Relaxed structures from a DFT study of the aqueous cleavage of the Si-O bond of SiH2(OH)-OSiH3 (a cluster model of hydrogen silsesquioxane) by HF with H3O⁺; 3 further explicit waters, its parts already together

They can include metastable forms and fragments. Learned potentials proposed many of the starting structures.

The reactants' complex (1 F, 16 H, 6 O and 2 Si atoms, charge +1, singlet), relaxed in B3LYP-D4 in a continuum of water:
25
pbc="F F F"
O -0.068 1.234 -1.135
Si 1.039 0.197 -1.762
O 1.33 -1.017 -0.662
Si 2.677 -1.815 -0.068
F -2.98 -1.316 -0.555
O -0.868 -1.586 0.865
O 0.362 2.344 1.262
O -2.704 0.882 -1.39
O -0.922 0.277 2.511
H 0.116 1.7 -0.272
H 2.33 0.865 -2.03
H 0.422 -0.375 -2.971
H 3.785 -0.844 0.075
H 3.058 -2.895 -1.005
H 2.288 -2.375 1.243
H -2.882 -0.326 -0.962
H -0.883 -0.796 1.583
H -0.091 -1.424 0.268
H -1.704 -1.521 0.305
H 1.301 2.447 1.489
H -0.031 3.222 1.397
H -2.948 0.953 -2.328
H -1.725 1.07 -1.338
H -0.43 1.051 2.137
H -0.474 0.048 3.341

The products' complex (1 F, 16 H, 6 O and 2 Si atoms, charge +1, singlet), relaxed in B3LYP-D4 in a continuum of water:
25
pbc="F F F"
O -0.221 -1.205 1.586
Si -1.294 -0.526 2.609
O -0.811 -1.155 -0.988
Si -2.227 -0.504 -1.577
F -1.354 1.08 2.3
O 1.466 -0.726 -2.409
O 1.996 1.073 -0.557
O 2.422 -0.43 1.443
O -0.229 2.268 -0.093
H -0.428 -1.236 0.605
H -0.782 -0.673 3.979
H -2.669 -1.013 2.4
H -3.008 -1.536 -2.301
H -2.993 -0.039 -0.399
H -1.929 0.623 -2.492
H 1.346 -0.413 -3.321
H 0.009 -1.074 -1.537
H 1.835 0.426 -1.312
H 2.107 -1.454 -2.463
H 1.112 1.562 -0.372
H 2.21 0.497 0.28
H 2.686 0.043 2.248
H 1.511 -0.767 1.619
H -0.128 3.227 0.015
H -0.626 1.954 0.74

An intermediate (1 F, 16 H, 6 O and 2 Si atoms, charge +1, singlet), relaxed in B3LYP-D4 in a continuum of water:
25
pbc="F F F"
O 0.521 0.536 1.509
Si 1.631 -1.079 1.118
O 0.811 -1.267 -0.348
Si 1.296 -2.09 -1.722
F 2.636 -2.429 0.885
O -1.719 -0.508 -0.571
O 0.714 2.479 -0.361
O -1.494 1.685 -1.769
O -2.163 0.063 1.943
H -0.431 0.408 1.744
H 2.74 -0.11 1.114
H 0.964 -1.624 2.312
H 0.342 -1.688 -2.78
H 2.671 -1.688 -2.096
H 1.225 -3.554 -1.516
H 0.571 1.279 0.848
H -0.761 -0.806 -0.474
H -2.031 -0.317 0.368
H -1.683 0.414 -1.081
H 0.749 3.385 -0.013
H 1.53 2.375 -0.879
H -0.72 2.095 -1.308
H -2.239 2.292 -1.631
H -2.417 -0.66 2.54
H -2.743 0.809 2.168

An intermediate (1 F, 16 H, 6 O and 2 Si atoms, charge +1, singlet), relaxed in B3LYP-D4 in a continuum of water:
25
pbc="F F F"
O -0.308 -0.35 -1.994
Si -1.29 1.002 -1.607
O -1.44 0.345 0.11
Si -2.657 -0.637 0.656
F -1.141 1.601 -3.228
O 2.419 1.464 0.062
O 1.746 -0.985 -0.684
O 0.407 0.791 1.677
O 1.101 -1.79 1.749
H -0.051 -0.372 -2.93
H -2.758 0.856 -1.778
H -0.62 2.203 -1.061
H -2.865 -1.779 -0.269
H -3.93 0.114 0.78
H -2.252 -1.144 1.99
H -0.418 0.635 0.981
H 3.295 1.674 0.427
H 2.236 2.147 -0.604
H 0.864 -0.772 -1.205
H 1.5 -1.402 0.199
H 2.138 -0.086 -0.459
H 1.162 1.177 1.144
H 0.702 -0.136 1.905
H 1.813 -2.165 2.293
H 0.346 -2.395 1.847

An intermediate (1 F, 16 H, 6 O and 2 Si atoms, charge +1, singlet), relaxed in B3LYP-D4 in a continuum of water:
25
pbc="F F F"
O -0.776 -1.227 -1.453
Si -1.776 0.073 -1.823
O -0.863 0.978 -0.182
Si 0.338 2.154 -0.204
F -2.506 -0.637 -3.159
O 1.231 -1.629 0.117
O 3.337 -0.38 -0.706
O -1.802 0.207 2.149
O 0.699 -0.898 2.495
H -0.878 -1.998 -2.034
H -2.991 0.223 -1.009
H -1.165 1.203 -2.545
H -0.26 3.474 -0.507
H 0.974 2.164 1.131
H 1.3 1.777 -1.26
H -1.247 0.703 0.706
H 1.016 -1.332 1.085
H 2.046 -1.12 -0.222
H 0.436 -1.426 -0.483
H 3.131 0.334 -1.331
H 3.943 -0.968 -1.186
H -2.106 0.921 2.732
H -2.548 -0.412 2.084
H 0.684 -1.65 3.108
H -0.218 -0.533 2.496
